Relaxed surfaces of PbCdGa6Ag8Mg16S32 (P-42m)

Miller indices refer to the conventional cell with roughly a = 11.5 Å, c = 10.8 Å. A slab's termination, or an adsorbate's site, needn't be the most stable one. Unless it was free, the lattice is the bulk crystal's, which may come from another functional.

A (110) slab (16 Ag, 2 Cd, 12 Ga, 32 Mg, 2 Pb and 64 S atoms), relaxed in r2SCAN with the first 63 atoms held:
128
Lattice="10.8891 0 0 0 16.2926 0 0 0 28.843" pbc="T T F"
Ga 10.864 0 11.283
S 1.287 1.87 11.273
S 6.805 2.224 11.287
Ag 0 4.073 11.283
Ga 5.445 4.073 11.283
S 6.805 5.922 11.279
S 1.287 6.277 11.293
Ga 10.864 8.146 11.283
S 1.287 10.016 11.293
S 6.805 10.371 11.279
Ag 0 12.219 11.283
Ga 5.445 12.219 11.283
S 6.805 14.068 11.287
S 1.287 14.423 11.273
Ag 5.51 0 11.391
S 9.542 0 13.136
S 4.084 4.069 13.132
S 4.084 12.224 13.132
S 9.531 8.146 13.157
S 3.946 0 13.348
Mg 2.683 2.025 13.294
Mg 8.206 2.063 13.331
Mg 2.657 6.049 13.284
Mg 8.232 6.074 13.259
S 3.993 8.146 13.301
Mg 2.657 10.244 13.284
Mg 8.232 10.218 13.259
Mg 8.206 14.23 13.331
Mg 2.683 14.267 13.294
S 9.603 4.083 13.487
S 9.603 12.21 13.487
Ag 0 0 15.356
Cd 5.445 0 15.356
S 6.943 2.008 15.356
S 1.347 2.221 15.356
Ag 5.379 3.965 15.356
Ga 0.025 4.073 15.356
S 1.358 5.947 15.356
S 6.896 6.091 15.356
Ag 0 8.146 15.356
Pb 5.445 8.146 15.356
S 6.896 10.202 15.356
S 1.358 10.346 15.356
Ga 0.025 12.22 15.356
Ag 5.379 12.328 15.356
S 1.347 14.072 15.356
S 6.943 14.284 15.356
S 9.603 4.083 17.226
S 9.603 12.21 17.226
S 3.946 0 17.365
Mg 2.683 2.025 17.419
Mg 8.206 2.063 17.382
Mg 2.657 6.049 17.428
S 3.993 8.146 17.412
Mg 2.657 10.244 17.428
Mg 8.206 14.23 17.382
Mg 2.683 14.267 17.419
Mg 8.232 6.074 17.454
Mg 8.232 10.218 17.454
S 9.542 0 17.577
S 4.084 4.069 17.581
S 9.531 8.146 17.556
S 4.084 12.224 17.581
Pb 5.192 0 6.645
S 7.057 1.906 7.006
S 7.057 14.386 7.006
S 6.885 5.991 7.124
S 6.885 10.302 7.124
S 1.465 2.21 7.215
S 1.349 5.911 7.186
S 1.349 10.381 7.186
S 1.465 14.083 7.215
Cd 5.802 8.146 7.562
Ag 0.464 0 7.722
Ag 5.815 3.826 7.728
Ag 0.379 8.146 7.716
Ag 5.815 12.467 7.728
Ga 0.391 4.037 7.778
Ga 0.391 12.256 7.778
S 4.178 0 9.145
S 9.512 4.01 9.127
S 9.512 12.282 9.127
Mg 8.105 1.978 9.19
Mg 2.656 6.132 9.227
Mg 8.156 6.052 9.178
S 3.936 8.146 9.178
Mg 2.656 10.161 9.227
Mg 8.156 10.241 9.178
Mg 8.105 14.314 9.19
Mg 2.749 1.95 9.288
Mg 2.749 14.342 9.288
S 9.508 0 9.45
S 4.057 4.095 9.463
S 9.443 8.146 9.482
S 4.057 12.198 9.463
Ag 5.503 8.146 11.164
Ga 0.006 0 19.442
S 1.265 1.926 19.44
S 6.747 2.163 19.377
Ga 5.466 4.054 19.427
S 6.736 5.984 19.388
S 1.269 6.237 19.43
Ga 10.885 8.146 19.44
S 1.269 10.056 19.43
S 6.736 10.308 19.388
Ga 5.466 12.239 19.427
S 6.747 14.13 19.377
S 1.265 14.367 19.44
Ag 5.115 0 19.613
Ag 10.595 4.061 19.636
Ag 10.595 12.231 19.636
Ag 5.254 8.146 19.734
Mg 3.088 1.902 21.046
Mg 3.088 14.39 21.046
Mg 8.5 2.137 21.056
Mg 8.494 5.991 21.07
Mg 3.064 6.206 21.074
Mg 3.064 10.087 21.074
Mg 8.494 10.301 21.07
Mg 8.5 14.155 21.056
S 9.605 0 21.324
S 4.182 4.068 21.305
S 9.586 8.146 21.306
S 4.182 12.224 21.305
S 4.124 0 21.92
S 9.515 4.071 21.894
S 4.058 8.146 21.918
S 9.515 12.222 21.894

A (110) slab (16 Ag, 2 Cd, 12 Ga, 32 Mg, 2 Pb and 64 S atoms), relaxed in r2SCAN with the first 63 atoms held:
128
Lattice="10.8891 0 0 0 16.2926 0 0 0 28.843" pbc="T T F"
Ga 10.864 0 11.283
S 1.287 1.87 11.273
S 6.805 2.224 11.287
Ag 0 4.073 11.283
Ga 5.445 4.073 11.283
S 6.805 5.922 11.279
S 1.287 6.277 11.293
Ga 10.864 8.146 11.283
S 1.287 10.016 11.293
S 6.805 10.371 11.279
Ag 0 12.219 11.283
Ga 5.445 12.219 11.283
S 6.805 14.068 11.287
S 1.287 14.423 11.273
Ag 5.51 0 11.391
S 9.542 0 13.136
S 4.084 4.069 13.132
S 4.084 12.224 13.132
S 9.531 8.146 13.157
S 3.946 0 13.348
Mg 2.683 2.025 13.294
Mg 8.206 2.063 13.331
Mg 2.657 6.049 13.284
Mg 8.232 6.074 13.259
S 3.993 8.146 13.301
Mg 2.657 10.244 13.284
Mg 8.232 10.218 13.259
Mg 8.206 14.23 13.331
Mg 2.683 14.267 13.294
S 9.603 4.083 13.487
S 9.603 12.21 13.487
Ag 0 0 15.356
Cd 5.445 0 15.356
S 6.943 2.008 15.356
S 1.347 2.221 15.356
Ag 5.379 3.965 15.356
Ga 0.025 4.073 15.356
S 1.358 5.947 15.356
S 6.896 6.091 15.356
Ag 0 8.146 15.356
Pb 5.445 8.146 15.356
S 6.896 10.202 15.356
S 1.358 10.346 15.356
Ga 0.025 12.22 15.356
Ag 5.379 12.328 15.356
S 1.347 14.072 15.356
S 6.943 14.284 15.356
S 9.603 4.083 17.226
S 9.603 12.21 17.226
S 3.946 0 17.365
Mg 2.683 2.025 17.419
Mg 8.206 2.063 17.382
Mg 2.657 6.049 17.428
S 3.993 8.146 17.412
Mg 2.657 10.244 17.428
Mg 8.206 14.23 17.382
Mg 2.683 14.267 17.419
Mg 8.232 6.074 17.454
Mg 8.232 10.218 17.454
S 9.542 0 17.577
S 4.084 4.069 17.581
S 9.531 8.146 17.556
S 4.084 12.224 17.581
Pb 5.262 0 6.708
S 7.033 1.947 7.006
S 7.033 14.346 7.006
S 6.909 6.021 7.116
S 6.909 10.272 7.116
S 1.454 2.206 7.218
S 1.342 5.913 7.196
S 1.342 10.38 7.196
S 1.454 14.087 7.218
Cd 5.808 8.146 7.557
Ag 0.454 0 7.726
Ag 5.821 3.894 7.717
Ag 0.381 8.146 7.712
Ag 5.821 12.399 7.717
Ga 0.384 4.035 7.784
Ga 0.384 12.258 7.784
S 9.507 4.01 9.133
S 9.507 12.283 9.133
S 4.171 0 9.172
Mg 8.092 1.98 9.175
Mg 2.665 6.128 9.23
Mg 8.155 6.057 9.174
S 3.941 8.146 9.176
Mg 2.665 10.165 9.23
Mg 8.155 10.236 9.174
Mg 8.092 14.313 9.175
Mg 2.747 1.961 9.287
Mg 2.747 14.332 9.287
S 9.499 0 9.454
S 4.056 4.088 9.466
S 9.451 8.146 9.483
S 4.056 12.204 9.466
Ag 5.508 8.146 11.163
Ga 0.006 0 19.442
S 1.265 1.926 19.44
S 6.747 2.162 19.376
Ga 5.466 4.054 19.427
S 6.736 5.984 19.388
S 1.269 6.236 19.43
Ga 10.885 8.146 19.441
S 1.269 10.057 19.43
S 6.736 10.309 19.388
Ga 5.466 12.239 19.427
S 6.747 14.131 19.376
S 1.265 14.367 19.44
Ag 5.123 0 19.611
Ag 10.602 4.061 19.635
Ag 10.602 12.231 19.635
Ag 5.26 8.146 19.732
Mg 3.089 1.903 21.046
Mg 3.089 14.39 21.046
Mg 8.5 2.137 21.056
Mg 8.495 5.992 21.07
Mg 3.065 6.205 21.073
Mg 3.065 10.087 21.073
Mg 8.495 10.301 21.07
Mg 8.5 14.156 21.056
S 9.606 0 21.326
S 4.184 4.068 21.306
S 9.588 8.146 21.307
S 4.184 12.225 21.306
S 4.126 0 21.918
S 9.516 4.07 21.891
S 4.059 8.146 21.915
S 9.516 12.223 21.891

A (110) slab (16 Ag, 2 Cd, 12 Ga, 32 Mg, 2 Pb and 64 S atoms), relaxed in r2SCAN with the first 64 atoms held:
128
Lattice="10.8891 0 0 0 16.2926 0 0 0 28.9721" pbc="T T F"
Ag 0 0 11.391
Pb 5.445 0 11.391
S 6.896 2.055 11.391
S 1.358 2.2 11.391
Ga 0.025 4.073 11.391
Ag 5.379 4.181 11.391
S 1.347 5.926 11.391
S 6.943 6.138 11.391
Ag 0 8.146 11.391
Cd 5.445 8.146 11.391
S 6.943 10.155 11.391
S 1.347 10.367 11.391
Ag 5.379 12.111 11.391
Ga 0.025 12.219 11.391
S 1.358 14.093 11.391
S 6.896 14.237 11.391
S 9.603 4.063 13.261
S 9.603 12.229 13.261
S 3.993 0 13.447
Mg 8.206 6.084 13.417
S 3.946 8.146 13.4
Mg 8.206 10.209 13.417
Mg 2.657 2.097 13.463
Mg 8.232 2.072 13.489
Mg 2.683 6.121 13.454
Mg 2.683 10.172 13.454
Mg 2.657 14.195 13.463
Mg 8.232 14.221 13.489
S 9.531 0 13.591
S 4.084 4.077 13.616
S 9.542 8.146 13.612
S 4.084 12.215 13.616
Ag 5.51 8.146 15.356
Ga 10.864 0 15.465
S 1.287 1.87 15.455
S 6.805 2.224 15.469
Ag 0 4.073 15.465
Ga 5.445 4.073 15.465
S 6.805 5.922 15.46
S 1.287 6.277 15.474
Ga 10.864 8.146 15.464
S 1.287 10.016 15.474
S 6.805 10.371 15.46
Ag 0 12.219 15.465
Ga 5.445 12.219 15.465
S 6.805 14.068 15.469
S 1.287 14.423 15.455
Ag 5.51 0 15.573
S 9.542 0 17.317
S 4.084 4.069 17.313
S 9.531 8.146 17.338
S 4.084 12.224 17.313
Mg 8.232 6.074 17.44
Mg 8.232 10.218 17.44
S 3.946 0 17.529
Mg 2.683 2.025 17.475
Mg 8.206 2.063 17.512
Mg 2.657 6.049 17.466
S 3.993 8.146 17.482
Mg 2.657 10.244 17.466
Mg 8.206 14.23 17.512
Mg 2.683 14.267 17.475
S 9.603 4.083 17.668
S 9.603 12.21 17.668
S 1.357 1.856 7.202
S 1.348 6.279 7.155
S 1.348 10.014 7.155
S 1.357 14.437 7.202
S 6.818 2.237 7.299
S 6.85 5.946 7.314
S 6.85 10.347 7.314
S 6.818 14.055 7.299
Ag 5.865 0 7.732
Ag 0.385 4.089 7.716
Ag 0.385 12.203 7.716
Ga 0.377 0 7.801
Ga 0.38 8.146 7.757
Ga 5.827 4.112 7.883
Ag 5.785 8.146 7.876
Ga 5.827 12.18 7.883
S 9.513 0 9.191
S 4.018 4.086 9.196
Mg 2.621 6.127 9.245
S 9.546 8.146 9.176
Mg 2.621 10.165 9.245
S 4.018 12.207 9.196
Mg 2.609 2.103 9.267
Mg 8.222 2.074 9.26
Mg 8.204 6.095 9.339
Mg 8.204 10.198 9.339
Mg 2.609 14.19 9.267
Mg 8.222 14.219 9.26
S 3.905 0 9.384
S 3.857 8.146 9.441
S 9.566 4.058 9.561
S 9.566 12.235 9.561
S 6.885 2.064 19.524
S 1.312 2.168 19.49
Ga 0.056 4.057 19.536
S 1.281 6.009 19.48
S 6.854 6.033 19.512
Pb 5.477 8.146 19.539
S 1.281 10.284 19.48
S 6.854 10.259 19.512
Ga 0.056 12.235 19.536
S 1.312 14.125 19.49
S 6.885 14.228 19.524
Cd 5.409 0 19.645
Ag 10.647 0 19.684
Ag 5.135 3.94 19.723
Ag 10.605 8.146 19.7
Ag 5.135 12.352 19.723
Mg 8.605 1.934 21.161
Mg 2.929 5.942 21.231
Mg 8.654 6.15 21.179
Mg 8.654 10.142 21.179
Mg 2.929 10.35 21.231
Mg 8.605 14.358 21.161
Mg 2.974 2.088 21.284
Mg 2.974 14.204 21.284
S 9.778 4.061 21.486
S 9.778 12.232 21.486
S 3.993 8.146 21.587
S 3.974 0 21.727
S 9.638 0 21.976
S 4.051 4.068 21.971
S 9.543 8.146 21.979
S 4.051 12.225 21.971

A (101) slab (16 Ag, 2 Cd, 12 Ga, 32 Mg, 2 Pb and 64 S atoms), relaxed in r2SCAN with the first 64 atoms held:
128
Lattice="11.5206 0 0 0 15.8524 0 0 0 28.4983" pbc="T T F"
S 4.19 3.51 11.177
S 9.97 3.547 11.225
Ga 2.88 5.369 11.238
Mg 2.948 9.318 11.196
Mg 8.573 9.292 11.221
S 10.067 11.279 11.181
Ag 2.957 13.323 11.156
S 10.21 15.393 11.163
Mg 2.87 1.431 11.303
Mg 8.651 1.47 11.267
Ga 8.64 5.404 11.274
S 4.195 7.236 11.278
S 9.965 7.282 11.333
S 4.456 11.237 11.346
Ag 8.564 13.414 11.252
S 4.34 15.403 11.342
S 1.551 5.315 13.095
S 7.331 5.36 13.135
S 7.065 9.333 13.146
Ag 0 3.294 13.235
Ag 5.76 3.294 13.235
Mg 5.734 7.237 13.199
Mg 11.503 7.162 13.234
S 1.453 9.166 13.178
Pb 0 11.22 13.235
Ga 5.76 11.22 13.235
Mg 11.503 15.277 13.236
S 7.331 1.227 13.335
S 7.065 13.107 13.323
S 1.453 13.273 13.291
Mg 5.734 15.202 13.27
S 1.551 1.272 13.375
S 4.34 7.036 15.127
S 4.456 11.202 15.124
S 9.965 15.157 15.136
Ga 2.88 1.218 15.231
Ga 8.64 1.183 15.195
S 9.97 3.04 15.245
Mg 8.651 5.117 15.203
Mg 2.87 5.156 15.166
Ag 8.564 9.026 15.218
Mg 8.573 13.148 15.248
S 4.195 15.203 15.191
S 4.19 3.077 15.292
S 10.21 7.047 15.307
Ag 2.957 9.116 15.313
S 10.067 11.16 15.288
Mg 2.948 13.122 15.273
S 7.325 1.118 17.061
S 1.555 1.17 17.11
Mg 0.018 3.075 17.097
S 7.18 4.972 17.078
S 1.31 5.151 17.098
Mg 5.787 3.036 17.17
Ga 0 7.033 17.191
Cd 5.76 7.033 17.191
Mg 5.787 11.031 17.213
Ag 0 14.96 17.191
Ag 5.76 14.96 17.191
S 1.31 8.916 17.284
S 7.18 9.095 17.305
Mg 0.018 10.992 17.286
S 1.555 12.897 17.273
S 7.325 12.949 17.322
S 4.146 7.678 6.956
S 9.984 7.671 6.985
S 10.344 3.77 7.144
S 4.199 15.437 7.05
S 4.543 3.753 7.165
S 10.064 11.353 7.271
S 4.24 11.39 7.362
S 10.285 15.371 7.356
Ag 3.247 1.777 7.749
Mg 3.187 5.568 7.682
Mg 8.998 5.58 7.709
Ag 9.147 1.739 7.763
Ga 3.242 9.469 7.769
Ga 9.031 9.456 7.758
Mg 3.097 13.524 7.759
Mg 8.97 13.466 7.833
Ag 5.556 7.417 9.087
Ag 11.347 7.406 9.144
S 7.286 9.426 9.14
Cd 5.613 15.539 9.105
Mg 5.772 3.547 9.211
Mg 11.481 3.499 9.225
S 1.528 9.447 9.205
Mg 0.049 11.406 9.196
S 7.072 13.417 9.193
Ga 11.487 15.441 9.237
S 7.214 1.605 9.335
Mg 5.817 11.416 9.275
S 1.249 13.486 9.278
S 1.331 1.421 9.366
S 1.503 5.454 9.4
S 7.298 5.523 9.411
Mg 8.732 1.045 19.073
S 10.224 2.917 19.131
S 10.197 6.974 19.065
S 4.225 10.991 19.095
S 9.924 11.038 19.121
Mg 2.838 1.052 19.223
S 4.414 2.968 19.216
Ag 8.564 4.858 19.215
S 4.246 6.946 19.239
Ga 2.863 12.815 19.195
Ga 8.604 12.903 19.243
S 4.096 14.777 19.159
S 9.947 14.775 19.221
Ag 2.611 5.008 19.324
Mg 2.846 8.934 19.337
Mg 8.619 8.903 19.26
Mg 6.048 14.819 20.518
Ga 6.161 2.964 20.59
Ag 0.285 10.622 20.626
Mg 0.377 14.729 20.627
Ag 6.22 10.723 20.671
Mg 6.038 6.783 20.791
Mg 0.405 6.926 20.797
S 7.183 1.043 21.015
S 1.618 12.745 21.057
S 7.344 12.93 21.09
S 1.482 0.886 21.197
S 7.348 8.667 21.274
S 7.134 4.721 21.402
S 1.656 8.832 21.418
S 1.443 4.902 21.494
Pb 11.294 2.903 21.588

A (201) slab (24 Ag, 3 Cd, 18 Ga, 48 Mg, 3 Pb and 96 S atoms), relaxed in r2SCAN with the first 88 atoms held:
192
Lattice="11.5206 0 0 0 24.6377 0 0 0 29.6953" pbc="T T F"
S 10.21 2.712 11.545
S 1.551 8.801 11.52
S 7.331 8.856 11.543
S 7.325 21.113 11.532
S 4.456 15.028 11.55
S 1.555 21.178 11.562
S 4.34 2.78 11.712
S 10.067 15.041 11.719
Ag 2.957 0.75 12.203
Ag 8.564 0.866 12.265
Ag 0 6.932 12.302
Ag 5.76 6.932 12.302
Ag 8.564 12.997 12.339
Ag 0 19.251 12.302
Ag 5.76 19.251 12.302
Ag 2.957 13.114 12.4
S 4.34 11.084 12.892
S 10.067 23.46 12.884
S 1.555 17.323 13.042
S 7.331 5.007 13.06
S 1.551 5.063 13.084
S 10.21 11.151 13.059
S 7.325 17.388 13.071
S 4.456 23.473 13.053
Mg 11.503 3.268 13.545
Mg 2.87 9.316 13.533
Mg 2.948 21.607 13.528
Mg 5.734 3.208 13.602
Mg 8.651 9.291 13.58
Mg 5.787 15.537 13.584
Mg 8.573 21.591 13.56
Mg 0.018 15.524 13.665
S 1.453 1.388 14.242
S 7.065 1.241 14.326
S 9.97 7.337 14.287
S 4.19 7.388 14.32
S 1.31 13.557 14.331
S 7.18 13.733 14.293
S 4.195 19.663 14.274
S 9.965 19.723 14.311
Ga 8.64 5.563 14.836
Ga 0 11.744 14.848
Cd 5.76 11.744 14.848
Ga 2.88 17.882 14.836
Pb 0 24.063 14.848
Ga 5.76 24.063 14.848
Ga 2.88 5.607 14.859
Ga 8.64 17.926 14.859
S 4.195 3.826 15.421
S 9.965 3.765 15.384
S 7.18 9.756 15.402
S 1.31 9.932 15.364
S 4.19 16.101 15.376
S 9.97 16.152 15.408
S 7.065 22.248 15.37
S 1.453 22.101 15.454
Mg 0.018 7.965 16.03
Mg 8.573 1.898 16.135
Mg 5.787 7.952 16.111
Mg 8.651 14.198 16.116
Mg 5.734 20.28 16.093
Mg 2.948 1.881 16.167
Mg 2.87 14.173 16.162
Mg 11.503 20.221 16.15
S 4.456 0.016 16.642
S 7.325 6.101 16.624
S 10.21 12.337 16.637
S 1.551 18.426 16.612
S 7.331 18.482 16.635
S 1.555 6.166 16.654
S 10.067 0.029 16.811
S 4.34 12.405 16.804
Ag 2.957 10.375 17.295
Ag 0 4.238 17.394
Ag 5.76 4.238 17.394
Ag 8.564 10.492 17.357
Ag 0 16.557 17.394
Ag 5.76 16.557 17.394
Ag 8.564 22.622 17.43
Ag 2.957 22.739 17.492
S 10.067 8.447 17.976
S 4.34 20.709 17.983
S 1.555 2.311 18.134
S 4.456 8.461 18.145
S 7.325 2.376 18.163
S 7.331 14.632 18.152
S 1.551 14.688 18.175
S 10.21 20.777 18.15
S 4.428 1.319 7.463
S 10.038 13.882 7.716
S 10.461 1.503 7.844
S 1.68 7.794 7.803
S 7.642 7.808 7.786
S 1.85 19.959 7.847
S 4.508 14.075 7.88
S 7.335 20.093 7.871
Ag 5.864 9.304 8.047
Ag 2.861 2.935 8.061
Ag 8.752 3.089 8.127
Ag 0.089 21.462 8.085
Mg 3.175 24.44 8.775
Mg 0.293 6.297 8.89
Mg 6.116 6.359 8.91
Mg 8.849 12.193 8.896
Mg 3.219 12.463 8.907
Mg 0.341 18.439 8.942
Mg 6.074 18.366 8.854
Mg 8.899 24.602 8.852
S 1.502 16.362 9.085
S 7.027 4.199 9.242
S 10.052 10.137 9.181
S 4.071 10.221 9.234
S 7.155 16.266 9.209
S 4.266 22.374 9.207
S 1.235 4.063 9.342
S 9.852 22.447 9.267
Cd 5.545 2.144 9.573
Ga 2.759 8.338 9.628
Pb 11.396 14.533 9.615
Ga 5.726 14.551 9.649
Ga 8.498 20.536 9.644
Ga 8.695 8.435 9.731
Ga 2.942 20.641 9.742
Ga 0.001 2.154 9.753
S 7.081 0.243 10.302
S 1.309 0.318 10.28
S 9.915 6.538 10.311
S 4.171 6.582 10.283
S 6.998 12.663 10.313
S 4.18 18.798 10.326
S 9.939 18.824 10.314
S 1.334 12.596 10.4
Mg 8.641 4.578 11.045
Mg 5.755 10.684 11.034
Mg 2.927 16.81 11.049
Mg 8.582 16.867 11.044
Mg 5.801 22.937 11.005
Mg 0.034 22.965 10.972
Mg 2.934 4.621 11.118
Mg 11.518 10.616 11.051
Mg 5.847 0.487 18.614
Mg 8.569 6.65 18.648
Mg 0.048 12.806 18.581
Mg 2.931 18.883 18.567
Mg 2.931 6.66 18.661
Mg 5.716 12.874 18.722
Mg 8.637 18.886 18.67
Mg 0.005 0.593 18.792
S 6.969 10.835 19.347
S 1.376 10.897 19.345
S 4.177 4.647 19.392
S 9.932 4.711 19.359
S 9.911 16.904 19.386
S 4.171 16.95 19.424
S 1.289 23.181 19.394
S 7.118 23.251 19.438
Ga 11.492 21.369 19.939
Ga 2.783 2.893 20.009
Ga 8.665 2.892 19.989
Ga 5.691 8.98 20.037
Ga 2.912 15.09 20.002
Ga 8.553 15.083 20.027
Pb 11.437 8.926 20.089
Cd 5.585 21.315 20.124
S 4.105 0.988 20.31
S 1.245 19.47 20.348
S 9.889 13.198 20.352
S 7.16 7.287 20.492
S 7.007 19.223 20.472
S 10.041 1.192 20.597
S 1.476 7.04 20.615
S 4.272 13.424 20.626
Mg 0.301 17.268 20.736
Mg 0.311 4.933 20.817
Mg 6.067 5.215 20.791
Mg 3.33 11.219 20.762
Mg 9.002 23.704 20.782
Mg 8.72 11.134 20.902
Mg 6.107 17.026 20.863
Mg 3.064 23.577 21.008
Ag 5.811 2.042 21.532
Ag 8.705 20.436 21.53
Ag 0.068 14.251 21.591
Ag 2.891 20.535 21.653
S 1.614 3.264 21.807
S 7.531 3.596 21.839
S 4.456 9.463 21.781
S 10.416 22.023 21.82
S 7.48 15.459 21.891
S 1.791 15.82 21.884
S 10.088 9.562 22.018
S 4.462 22.148 22.251

A (221) slab (24 Ag, 3 Cd, 18 Ga, 48 Mg, 3 Pb and 96 S atoms), relaxed in r2SCAN with the first 68 atoms held:
192
Lattice="16.2926 0 0 8.1463 23.2519 0 0 0 25.865" pbc="T T F"
S 8.146 10.365 10.835
S 16.293 21.943 10.827
S 4.069 10.39 11.025
S 12.224 10.39 11.025
Ag 4.073 5.918 11.326
Ga 8.146 5.895 11.317
Ag 12.219 5.918 11.326
Ga 16.293 5.895 11.317
Ag 8.146 17.544 11.326
Ag 16.293 17.544 11.326
Ga 12.22 17.567 11.335
Ga 20.366 17.567 11.335
S 6.277 7.126 11.767
S 10.016 7.126 11.767
S 14.423 7.119 11.786
S 18.162 7.119 11.786
S 10.346 18.815 11.801
S 14.072 18.805 11.798
S 18.513 18.805 11.798
S 22.239 18.815 11.801
Mg 2.072 2.737 12.246
Mg 14.221 2.737 12.246
Mg 6.084 2.687 12.304
Mg 10.209 2.687 12.304
Mg 14.23 14.321 12.283
Mg 18.355 14.321 12.283
Mg 6.074 14.321 12.359
Mg 10.218 14.321 12.359
S 8.146 4.008 12.589
S 16.293 3.99 12.605
S 12.21 15.684 12.626
S 20.376 15.684 12.626
S 4.063 3.941 12.939
S 12.229 3.941 12.939
S 8.146 15.502 12.91
S 16.293 15.504 12.934
Ga 4.073 11.017 13.233
Ga 12.219 11.017 13.233
Ag 16.293 11.117 13.155
Pb 8.146 22.643 13.233
Ag 12.328 22.582 13.21
Cd 16.293 22.643 13.233
Ag 20.258 22.582 13.21
Ag 8.146 11.041 13.358
S 2.055 0.751 13.742
S 14.237 0.751 13.742
S 5.922 12.29 13.714
S 10.371 12.29 13.714
S 14.068 12.293 13.706
S 18.517 12.293 13.706
S 6.138 0.795 13.758
S 10.155 0.795 13.758
Mg 6.121 7.726 14.149
Mg 10.172 7.726 14.149
Mg 14.195 7.705 14.131
Mg 18.39 7.705 14.131
Mg 10.244 19.306 14.197
Mg 14.267 19.334 14.198
Mg 18.318 19.334 14.198
Mg 22.342 19.306 14.197
S 4.077 9.095 14.488
S 12.215 9.095 14.488
S 8.146 8.89 14.642
S 16.293 8.951 14.615
S 16.293 20.536 14.589
S 8.146 20.564 14.65
S 12.224 20.589 14.84
S 20.361 20.589 14.84
S 12.225 2.381 7.279
S 10.003 20.403 7.836
S 22.575 20.414 7.833
S 14.096 8.835 7.946
S 14.399 20.483 7.872
S 18.166 20.494 7.851
S 5.985 8.717 8.011
S 18.469 8.666 7.973
S 10.315 8.866 7.987
Ga 8.13 19.305 8.037
Ag 12.229 19.375 7.994
Ga 16.295 19.429 8.039
Ag 20.341 19.396 7.995
Ga 4.091 7.665 8.078
Ga 12.202 7.779 8.116
S 4.093 5.394 8.18
Ag 8.208 7.569 8.211
Ag 16.215 7.564 8.188
S 16.289 17.189 8.348
Mg 10.519 3.901 8.432
Mg 13.904 3.895 8.432
S 8.144 17.086 8.417
S 12.214 5.628 8.686
Pb 8.161 12.096 8.856
S 8.301 5.197 9.049
Mg 2.106 4.497 9.12
S 16.144 5.19 9.067
S 12.19 17.097 9.056
S 20.393 17.107 9.052
Ga 12.217 1.161 9.245
Mg 6.053 4.51 9.194
Mg 6.18 15.977 9.237
Mg 10.104 15.973 9.228
Mg 14.356 16.146 9.265
Mg 18.228 16.164 9.285
S 2.202 2.143 9.793
S 5.952 2.155 9.815
S 14.271 13.888 9.834
S 18.305 13.895 9.834
Ag 8.125 0.933 9.946
Ag 16.351 0.873 9.879
S 6.3 13.76 9.926
S 10.002 13.761 9.924
Ga 4.09 0.988 10.009
S 10.262 2.118 9.989
S 14.225 2.078 9.962
Cd 16.287 12.52 9.961
Ag 12.161 12.614 9.996
Ag 20.421 12.644 10.02
Mg 10.217 20.726 10.258
Mg 14.284 20.806 10.325
Mg 22.252 20.822 10.26
Mg 18.392 20.911 10.312
Mg 14.221 9.146 10.401
Mg 6.121 9.189 10.438
Mg 18.366 9.161 10.381
S 20.371 22.361 10.359
Mg 10.177 9.168 10.456
S 12.203 22.153 10.61
S 16.3 10.264 10.721
S 8.137 21.843 10.747
Ag 8.508 4.125 14.992
Ag 16.061 4.166 14.999
Ga 12.234 4.466 15.208
Ga 8.161 16.068 15.222
Ga 4.078 4.478 15.269
Ga 16.288 16.066 15.284
Ag 12.239 15.82 15.413
Ag 20.362 15.864 15.389
S 2.191 5.718 15.5
S 5.936 5.704 15.483
S 6.25 17.3 15.535
S 10.074 17.294 15.527
S 10.404 5.766 15.591
S 14.103 5.762 15.592
S 14.379 17.292 15.575
S 18.197 17.295 15.579
Mg 6.113 1.299 16.212
Mg 10.159 1.337 16.221
Mg 10.241 12.83 16.216
Mg 14.163 12.826 16.199
Mg 18.416 12.904 16.201
Mg 6.105 12.881 16.258
Mg 2.041 1.349 16.368
Mg 14.292 1.409 16.398
S 16.28 14.121 16.376
S 8.178 14.196 16.39
S 4.073 2.689 16.572
S 12.228 2.708 16.559
Ag 4.384 10.146 16.805
S 8.07 2.663 16.93
S 12.223 13.941 16.95
S 20.387 13.981 16.929
S 16.377 2.748 17.001
Ga 12.187 21.392 17.115
Ga 20.404 21.43 17.099
Cd 8.097 9.238 17.221
Pb 16.362 9.491 17.165
Ag 16.304 21.314 17.201
Mg 7.326 5.005 17.36
Mg 17.077 5.12 17.363
Ag 8.131 21.034 17.371
S 10.259 22.476 17.426
S 22.337 22.514 17.423
S 14.091 22.503 17.494
S 18.495 22.535 17.497
S 14.202 10.702 17.573
S 10.058 10.834 17.585
S 18.43 10.818 17.616
Mg 10.116 18.435 17.709
Mg 22.477 18.455 17.71
Mg 14.369 18.591 17.684
Mg 18.236 18.607 17.681
Mg 13.982 6.753 17.829
S 6.369 10.99 17.793
Mg 10.338 6.635 17.912
Ag 12.016 9.485 17.934
S 12.211 19.415 18.286
S 20.387 19.453 18.28
S 16.271 7.152 18.423
S 8.084 6.962 18.453
S 8.154 19.007 18.806
S 16.3 19.296 18.774
S 12.189 7.324 19.136
